Relaxed structures: CuInSiSe4

In CuInSiSe4, a fraction x of the Si atoms was replaced by Ge. Every composition used one cell of 14 atoms with 2 of these sites, and the atoms and the lattice relaxed.

CuInSiSe4 (C2), relaxed in HSE06 (VASP):
{"group": "C2", "cell": {"a": 8.318, "b": 10.327, "c": 5.885, "beta": 134.96}, "sites": [["Cu", "2a", 0, 0.0001, 0], ["In", "2a", 0, 0.5001, 0], ["Se", "4c", 0.2254, 0.139, 0.4775], ["Se", "4c", 0.2477, 0.3609, 0.9728], ["Si", "2b", 0, 0.25, 0.5]]}

CuInSiSe4 (C2), relaxed in PBEsol (GPAW):
{"group": "C2", "cell": {"a": 8.145, "b": 10.296, "c": 5.759, "beta": 135.0}, "sites": [["Cu", "2a", 0, 0, 0], ["In", "2a", 0, 0.5, 0], ["Se", "4c", 0.2303, 0.8589, 0.9921], ["Se", "4c", 0.2382, 0.1411, 0.4685], ["Si", "2b", 0, 0.75, 0.5]]}

CuInSiSe4 (C2), relaxed in r2SCAN (VASP):
{"group": "C2", "cell": {"a": 8.252, "b": 10.359, "c": 5.835, "beta": 134.98}, "sites": [["Cu", "2a", 0, 0.9996, 0], ["In", "2a", 0, 0.5002, 0], ["Se", "4c", 0.2249, 0.1391, 0.979], ["Se", "4c", 0.2461, 0.861, 0.4713], ["Si", "2b", 0, 0.25, 0.5]]}

Cu2In2SiGeSe8 (C2), relaxed in PBEsol (GPAW):
{"group": "C2", "cell": {"a": 8.117, "b": 10.468, "c": 8.116, "beta": 90.0}, "sites": [["Cu", "4c", 0.246, 0.75, 0.751], ["Ge", "2b", 0, 0.4985, 0.5], ["In", "4c", 0.2484, 0.75, 0.2473], ["Se", "4c", 0.0157, 0.6093, 0.7576], ["Se", "4c", 0.0161, 0.1118, 0.2451], ["Se", "4c", 0.2438, 0.8863, 0.5156], ["Se", "4c", 0.246, 0.8927, 0.9837], ["Si", "2a", 0, 0.0016, 0]]}

CuInGeSe4 (C2), relaxed in HSE06 (VASP):
{"group": "C2", "cell": {"a": 8.272, "b": 10.637, "c": 5.852, "beta": 134.97}, "sites": [["Cu", "2a", 0, 0, 0], ["Ge", "2b", 0, 0.25, 0.5], ["In", "2a", 0, 0.5002, 0], ["Se", "4c", 0.2342, 0.136, 0.4767], ["Se", "4c", 0.2428, 0.8639, 0.0088]]}

CuInGeSe4 (started in C2), relaxed in PBEsol (GPAW):
{"group": "I-4", "cell": {"a": 5.717, "c": 10.652}, "sites": [["Cu", "2b", 0, 0, 0.5], ["Ge", "2d", 0, 0.5, 0.75], ["In", "2a", 0, 0, 0], ["Se", "8g", 0.2275, 0.2402, 0.3623]]}

CuInGeSe4 (C2), relaxed in r2SCAN (VASP):
{"group": "C2", "cell": {"a": 8.207, "b": 10.7, "c": 5.803, "beta": 134.99}, "sites": [["Cu", "2a", 0, 0, 0], ["Ge", "2b", 0, 0.75, 0.5], ["In", "2a", 0, 0.5, 0], ["Se", "4c", 0.2343, 0.8642, 0.4701], ["Se", "4c", 0.2359, 0.1357, 0.0017]]}
